Relaxed structures: Pm-3n Nb3Sn(111) on Fm-3m Cu(111)

1 cell of Nb3Sn(111) on 9 of Cu(111), with [1-10] along [10-1]; the film is strained by +1.2% and +1.2% in the plane and −1.2% along its normal. The learned potential PET-MAD placed the film on the substrate, for up to three pairs of terminations. DFT then relaxed up to 6 Å on each side of the interface, with the rest of the substrate held and the rest of the film rigid, and the same atoms of each slab alone.

The interface (54 Cu, 24 Nb and 8 Sn atoms), relaxed in r2SCAN+rVV10:
86
Lattice="7.5718 0 0 -3.7859 6.5574 0 0 0 38.4" pbc="T T F"
Cu 1.262 0.724 7.536
Cu 3.786 0.724 7.536
Cu 6.31 0.724 7.536
Cu 0.001 2.909 7.536
Cu 2.524 2.909 7.536
Cu 5.048 2.909 7.536
Cu -1.261 5.095 7.536
Cu 1.262 5.095 7.536
Cu 3.786 5.095 7.536
Cu 0 1.452 9.563
Cu 2.524 1.452 9.563
Cu 5.048 1.452 9.563
Cu -1.262 3.638 9.563
Cu 1.262 3.638 9.563
Cu 3.786 3.638 9.563
Cu -2.524 5.824 9.563
Cu 0 5.824 9.563
Cu 2.524 5.824 9.563
Cu 0.005 0.002 11.596
Cu 2.529 0.002 11.596
Cu 5.053 0.002 11.596
Cu -1.257 2.188 11.596
Cu 1.267 2.188 11.596
Cu 3.791 2.188 11.596
Cu -2.519 4.374 11.596
Cu 0.005 4.374 11.596
Cu 2.529 4.374 11.596
Cu 1.257 0.717 13.64
Cu 3.789 0.747 13.64
Cu 6.321 0.726 13.634
Cu 0.008 2.923 13.636
Cu 5.05 2.913 13.635
Cu -1.237 5.097 13.641
Cu 2.525 2.921 13.663
Cu 1.276 5.105 13.663
Cu 3.794 5.095 13.663
Cu 2.445 1.436 15.681
Cu 5.099 1.436 15.676
Cu 0.004 1.509 15.674
Cu -1.3 3.621 15.68
Cu 1.249 3.643 15.724
Cu 3.801 3.634 15.721
Cu -2.453 5.776 15.683
Cu 2.535 5.844 15.719
Cu 0.025 5.918 15.685
Cu 0.189 0.074 17.541
Cu 3.761 1.988 17.541
Cu -0.145 4.501 17.547
Cu 2.533 4.376 17.711
Cu -1.254 2.191 17.828
Cu -2.521 4.424 18.045
Cu 1.319 2.163 18.057
Cu 1.235 6.531 18.056
Cu -1.251 6.556 18.937
Nb 3.546 2.933 19.809
Nb 0.793 4.219 19.813
Nb 3.287 5.962 19.812
Sn -1.241 2.183 20.467
Nb 1.678 1.67 21.096
Nb -2.249 4.961 21.09
Nb 0.647 6.479 21.094
Sn 2.546 4.369 22.071
Nb -0.238 0.523 22.631
Nb 4.392 2.141 22.635
Nb -0.303 3.877 22.634
Sn -1.242 6.549 23.41
Nb 1.565 2.672 24.175
Nb 4.502 4.361 24.178
Nb 1.569 6.059 24.18
Sn -1.239 2.179 24.897
Nb 3.501 1.644 25.652
Nb -0.285 4.899 25.652
Nb -3.15 6.551 25.654
Sn 2.546 4.364 26.423
Nb 5.397 0.523 27.226
Nb 0.663 2.194 27.224
Nb -2.205 3.819 27.222
Sn -1.238 6.55 27.764
Nb 3.426 2.651 28.722
Nb 0.616 4.464 28.717
Nb 3.598 5.985 28.723
Sn -1.237 2.179 29.487
Nb 4.307 0.076 30.03
Nb 1.601 1.477 30.027
Nb -2.05 4.987 30.03
Sn 2.541 4.371 30.929

The strained slab of Pm-3n Nb3Sn(111) alone (24 Nb and 8 Sn atoms), relaxed in r2SCAN+rVV10:
32
Lattice="7.5718 0 0 -3.7859 6.5574 0 0 0 25.6" pbc="T T F"
Nb 3.54 3.034 7.25
Nb 0.9 4.148 7.253
Nb 3.185 5.88 7.25
Sn -1.242 2.17 7.726
Nb 1.719 1.736 8.575
Nb -2.341 4.946 8.572
Nb 0.692 6.386 8.572
Sn 2.547 4.357 9.561
Nb -0.262 0.506 9.994
Nb 4.402 2.155 10
Nb -0.289 3.851 9.995
Sn -1.24 6.541 10.824
Nb 1.555 2.65 11.596
Nb 4.523 4.348 11.596
Nb 1.568 6.071 11.596
Sn -1.236 2.173 12.303
Nb 3.504 1.638 13.058
Nb -0.282 4.893 13.058
Nb -3.147 6.545 13.06
Sn 2.549 4.357 13.829
Nb 5.4 0.517 14.632
Nb 0.666 2.188 14.63
Nb 5.37 3.812 14.628
Sn -1.235 6.544 15.17
Nb 3.428 2.644 16.128
Nb 0.619 4.457 16.123
Nb 3.601 5.979 16.129
Sn -1.234 2.173 16.893
Nb 4.31 0.07 17.436
Nb 1.604 1.471 17.433
Nb -2.047 4.981 17.436
Sn 2.544 4.365 18.335

The interface (54 Cu, 24 Nb and 8 Sn atoms), relaxed in r2SCAN+rVV10:
86
Lattice="7.5718 0 0 -3.7859 6.5574 0 0 0 35.84" pbc="T T F"
Cu 1.262 0.724 6.526
Cu 3.786 0.724 6.526
Cu 6.31 0.724 6.526
Cu 0.001 2.909 6.526
Cu 2.524 2.909 6.526
Cu 5.048 2.909 6.526
Cu -1.261 5.095 6.526
Cu 1.262 5.095 6.526
Cu 3.786 5.095 6.526
Cu 0 1.452 8.553
Cu 2.524 1.452 8.553
Cu 5.048 1.452 8.553
Cu -1.262 3.638 8.553
Cu 1.262 3.638 8.553
Cu 3.786 3.638 8.553
Cu -2.524 5.824 8.553
Cu 0 5.824 8.553
Cu 2.524 5.824 8.553
Cu 0.005 0.002 10.586
Cu 2.529 0.002 10.586
Cu 5.053 0.002 10.586
Cu -1.257 2.188 10.586
Cu 1.267 2.188 10.586
Cu 3.791 2.188 10.586
Cu -2.519 4.374 10.586
Cu 0.005 4.374 10.586
Cu 2.529 4.374 10.586
Cu 1.251 0.714 12.641
Cu 3.798 0.712 12.613
Cu 6.339 0.731 12.626
Cu 2.521 2.913 12.598
Cu 5.079 2.922 12.6
Cu 3.798 5.137 12.618
Cu 0.004 2.912 12.682
Cu -1.254 5.112 12.694
Cu 1.278 5.099 12.673
Cu 3.81 3.705 14.518
Cu 2.487 1.415 14.584
Cu 5.097 1.447 14.585
Cu 1.282 3.615 14.719
Cu 2.54 5.899 14.729
Cu 0.046 1.449 14.793
Cu -1.266 3.675 14.764
Cu -2.542 5.802 14.83
Cu 0.051 5.831 14.755
Cu 3.767 2.273 16.326
Cu 2.674 4.419 16.579
Cu 2.579 0.038 16.712
Cu 6.285 2.147 16.68
Cu 0.084 4.333 16.858
Cu 0.075 0.024 17.036
Cu 1.359 2.215 16.983
Cu 1.315 6.515 17.071
Cu -2.44 4.35 17.409
Sn 4.195 2.008 18.631
Nb 2.075 4.379 19.046
Nb -0.392 2.659 19.079
Nb -0.637 5.666 19.105
Sn -3.43 6.409 19.761
Nb 5.081 0.268 20.583
Nb 2.166 2.132 20.556
Nb 5.208 3.719 20.581
Sn 0.361 4.222 21.425
Nb -0.61 1.521 22.031
Nb 3.19 4.743 22.027
Nb -1.51 6.423 22.018
Sn 4.143 2.039 22.801
Nb 1.322 2.53 23.555
Nb -1.593 4.25 23.559
Nb 1.349 5.908 23.558
Sn -3.427 6.413 24.308
Nb 3.168 0.351 25.017
Nb 6.095 2.042 25.014
Nb 3.166 3.731 25.015
Sn 0.359 4.227 25.818
Nb 1.27 1.504 26.658
Nb -2.454 4.802 26.658
Nb 2.261 6.377 26.657
Sn 4.146 2.043 27.052
Nb -0.706 2.618 28.113
Nb 2.281 4.107 28.116
Nb -0.5 5.96 28.116
Sn -3.425 6.415 29.018
Nb 5.104 0.653 29.354
Nb 2.462 1.909 29.35
Nb 4.87 3.569 29.352

The strained slab of Pm-3n Nb3Sn(111) alone (24 Nb and 8 Sn atoms), relaxed in r2SCAN+rVV10:
32
Lattice="7.5718 0 0 -3.7859 6.5574 0 0 0 25.6" pbc="T T F"
Sn 4.168 2.039 7.38
Nb -0.356 2.666 8.178
Nb 2.124 4.357 8.184
Nb -0.587 5.659 8.176
Sn -3.398 6.413 8.739
Nb 5.041 0.3 9.515
Nb 2.219 2.156 9.51
Nb 5.248 3.67 9.509
Sn 0.384 4.229 10.461
Nb -0.6 1.522 10.982
Nb 3.22 4.726 10.981
Nb -1.466 6.435 10.989
Sn 4.169 2.046 11.789
Nb 1.352 2.522 12.547
Nb -1.581 4.248 12.544
Nb 1.378 5.925 12.544
Sn -3.403 6.415 13.282
Nb 3.192 0.353 13.991
Nb 6.119 2.044 13.988
Nb 3.19 3.733 13.988
Sn 0.383 4.229 14.791
Nb 1.293 1.506 15.632
Nb -2.43 4.804 15.631
Nb 2.285 6.379 15.63
Sn 4.17 2.045 16.026
Nb -0.682 2.62 17.086
Nb 2.305 4.109 17.089
Nb -0.476 5.962 17.09
Sn -3.402 6.417 17.992
Nb 5.127 0.655 18.327
Nb 2.486 1.911 18.323
Nb 4.894 3.571 18.325
